Relaxed surfaces of AsP2B3 (Imm2)

Miller indices refer to the conventional cell with roughly a = 3.3 Å, b = 9.8 Å, c = 4.6 Å. A slab's termination, or an adsorbate's site, needn't be the most stable one. Unless it was free, the lattice is the bulk crystal's, which may come from another functional.

A (010) slab (3 As, 9 B and 6 P atoms), relaxed in r2SCAN+rVV10 with the first 6 atoms held:
18
Lattice="3.2596 0 0 0 4.6117 0 0 0 26.9081" pbc="T T F"
As 0 0.022 11.829
B 1.63 1.249 11.829
P 1.63 2.318 13.469
B 0 3.434 13.519
B 1.63 1.128 15.029
P 0 0.012 15.079
As 1.63 2.233 6.744
B 0 3.251 7.311
P 0 0.031 8.584
B 1.63 1.121 8.615
P 1.63 2.313 10.175
B 0 3.425 10.154
As 1.63 2.319 16.721
B 0 3.544 16.717
P 0 0.04 18.373
B 1.63 1.126 18.42
B 0 3.202 19.6
P 1.63 2.279 20.074

A (100) slab (7 As, 21 B and 14 P atoms), relaxed in r2SCAN+rVV10:
42
Lattice="4.6117 0 0 0 9.7786 0 0 0 23.6588" pbc="T T F"
As 0.041 0 6.706
P 0.041 3.251 6.833
P 0.041 6.528 6.833
B 3.666 1.683 7.307
B 3.751 4.889 7.256
B 3.666 8.095 7.307
B 1.197 0 8.526
As 2.246 4.889 8.539
P 2.254 1.632 8.578
B 1.091 3.194 8.572
B 1.091 6.584 8.572
P 2.254 8.147 8.578
As 4.593 0 10.182
B 3.393 1.684 10.217
P 4.579 3.247 10.195
B 3.518 4.889 10.193
P 4.579 6.531 10.195
B 3.393 8.095 10.217
B 1.2 0 11.829
P 2.266 1.636 11.829
B 1.078 3.2 11.829
As 2.278 4.889 11.829
B 1.078 6.578 11.829
P 2.266 8.142 11.829
B 3.393 1.684 13.442
B 3.393 8.095 13.442
As 4.593 0 13.477
P 4.579 3.247 13.464
B 3.518 4.889 13.466
P 4.579 6.531 13.464
B 1.197 0 15.133
P 2.254 1.632 15.08
B 1.091 3.194 15.086
As 2.246 4.889 15.12
B 1.091 6.584 15.086
P 2.254 8.147 15.08
B 3.666 1.683 16.352
B 3.751 4.889 16.403
B 3.666 8.095 16.352
P 0.041 3.251 16.826
P 0.041 6.528 16.826
As 0.041 0 16.952

A (132) slab (7 As, 21 B and 14 P atoms), relaxed in r2SCAN+rVV10 with the first 18 atoms held:
42
Lattice="5.6461 0 0 0.0016 7.9855 0 0 0 23.7761" pbc="T T F"
B 0.899 3.34 10.2
B 4.766 0.678 10.26
P 4.708 2.653 10.261
P 0.927 5.315 10.251
B 2.784 5.932 10.316
As 2.814 7.971 10.263
B 5.604 6.001 11.83
B 1.841 0.608 11.946
As 1.872 2.647 11.893
B 3.825 3.339 11.89
P 3.767 5.315 11.891
P 5.632 7.977 11.881
B 4.661 0.677 13.461
P 4.69 2.652 13.511
As 0.931 5.308 13.523
B 2.884 6.001 13.52
P 2.826 7.976 13.521
B 0.9 3.269 13.576
As 4.641 2.682 6.774
P 2.759 0.033 6.885
P 0.884 5.372 6.885
B 2.562 6.165 7.325
B 4.478 0.748 7.358
B 0.773 3.507 7.353
B 1.834 0.69 8.567
P 1.891 2.64 8.614
As 3.785 5.282 8.62
B 0.056 6.012 8.631
P 0.024 7.971 8.626
B 3.741 3.248 8.657
P 1.911 2.621 15.15
B 3.728 3.332 15.098
P 3.788 5.285 15.145
B 1.935 0.666 15.158
B 5.612 5.942 15.222
As 5.645 7.976 15.173
B 0.775 3.465 16.415
B 2.614 6.113 16.389
B 4.413 0.811 16.491
P 0.935 5.315 16.877
P 2.742 7.975 16.897
As 4.598 2.759 17.008

A (141) slab (6 As, 18 B and 12 P atoms), relaxed in r2SCAN+rVV10 with the first 14 atoms held:
36
Lattice="5.6474 0 0 0.9392 7.2282 0 0 0 24.4957" pbc="T T F"
P 3.772 6.114 10.354
B 0.92 3.604 10.541
P 4.715 3.065 10.969
B 1.961 0.449 11.144
As 0.957 7.219 11.565
B 3.744 4.625 11.653
P 1.891 4.154 12.154
B 4.686 1.644 12.342
P 2.833 1.104 12.769
B 1.018 5.717 12.945
As 4.723 5.258 13.366
B 1.862 2.665 13.454
P 5.657 2.193 13.955
B 3.744 6.911 14.142
P 2.896 6.895 7.264
B 4.775 6.794 7.558
As 3.736 3.91 7.772
B 5.268 5.171 7.831
B 1.072 0.961 8.303
P 4.812 0.859 8.54
B 2.763 5.541 8.743
P 0.951 5.027 9.177
B 3.936 2.466 9.27
As 1.983 1.994 9.736
B 5.614 6.577 9.897
P 1.898 6.366 14.547
B 4.767 3.752 14.78
B 5.693 0.706 15.24
As 2.799 3.327 15.22
P 3.876 0.267 15.755
B 1.785 4.995 15.943
B 2.64 1.608 16.238
P 5.625 4.367 16.46
B 4.472 5.875 16.691
As 1.036 0.93 17.167
P 2.752 5.873 17.455
